Relaxed structures: Al0.0625Ga0.9375As0.375P0.625/In0.0625Al0.9375P on GaAs(001)

Each layer is strained to the substrate's lattice, and an alloy is one quasirandom cell.

A superlattice of the two layers (Al24As7Ga22In2P41), relaxed in r2SCAN:
96
Lattice="7.9917 0 0 0 7.9917 0 0 0 32.1421" pbc="T T T"
Ga 4 0.009 0.694
Ga 4 3.987 0.728
Ga 7.987 3.996 0.703
Al 7.986 7.991 0.694
P 2.001 0.006 1.998
P 5.989 0.007 2.024
P 1.996 3.991 2.017
P 5.994 3.99 2.042
Ga 1.999 1.996 3.331
Ga 2.034 5.997 3.305
Ga 5.951 5.997 3.338
Ga 5.992 1.996 3.368
P 0.019 1.997 4.671
P 3.977 1.999 4.667
As 0.014 5.996 4.692
P 3.975 5.994 4.67
Ga 3.947 0.004 5.987
Ga 0.051 0.057 6.038
Ga 0.05 3.94 6.038
Ga 3.947 3.993 5.988
P 2.013 0.017 7.377
As 5.981 0.017 7.372
P 2.014 3.981 7.38
As 5.979 3.981 7.377
Ga 2.048 1.997 8.729
Ga 2 5.996 8.681
Ga 5.943 1.997 8.801
Ga 5.996 5.997 8.756
As 0.017 1.993 10.138
P 3.978 1.991 10.125
As 0.02 6.003 10.14
As 3.979 6.003 10.125
Ga 3.985 0.054 11.506
Ga 3.985 3.945 11.468
Ga 0.009 3.995 11.542
Al 0.011 0.006 11.564
P 5.973 0.019 12.843
P 2.033 3.985 12.826
P 5.957 3.985 12.806
P 2.018 0.019 12.865
Ga 2.074 5.981 14.137
Ga 5.918 5.981 14.123
Ga 2.022 2.021 14.185
Ga 5.97 2.021 14.173
As 7.989 5.895 15.434
P 3.999 2.002 15.548
P 7.989 2.097 15.451
P 4 5.993 15.545
Al 3.998 0.004 16.877
In 7.989 0.034 16.896
Al 3.998 3.993 16.875
Al 7.99 3.955 16.902
P 2.005 3.987 18.218
P 5.987 3.987 18.223
P 2.102 0.003 18.3
P 5.889 0.003 18.305
Al 2.021 2.009 19.578
Al 5.971 2.009 19.581
Al 2.013 5.977 19.566
Al 5.979 5.977 19.569
P 0.001 1.996 20.876
P 3.995 2.007 20.916
P 0.001 5.993 20.874
P 3.995 5.981 20.9
Al 0 3.995 22.202
Al 3.996 3.997 22.213
Al 0 7.99 22.207
Al 3.996 7.987 22.217
P 2.007 3.996 23.516
P 5.985 3.996 23.516
P 1.996 7.989 23.539
P 5.996 7.989 23.539
Al 2.012 2.011 24.844
Al 5.979 2.011 24.845
Al 2.012 5.978 24.846
Al 5.98 5.978 24.847
P 0.001 2.092 26.116
P 0 5.897 26.115
P 3.995 1.996 26.197
P 3.995 5.994 26.198
Al 0.001 3.996 27.526
Al 3.995 3.995 27.527
In 0.001 7.989 27.537
Al 3.995 7.991 27.536
P 1.999 3.996 28.86
P 5.993 3.996 28.855
P 2.099 7.99 28.957
P 5.893 7.99 28.952
Al 2.011 2.018 30.215
Al 5.98 2.019 30.209
Al 2.015 5.972 30.221
Al 5.976 5.972 30.214
P 3.999 2.019 31.531
P 7.987 2 31.513
P 4 5.972 31.547
P 7.987 5.991 31.513
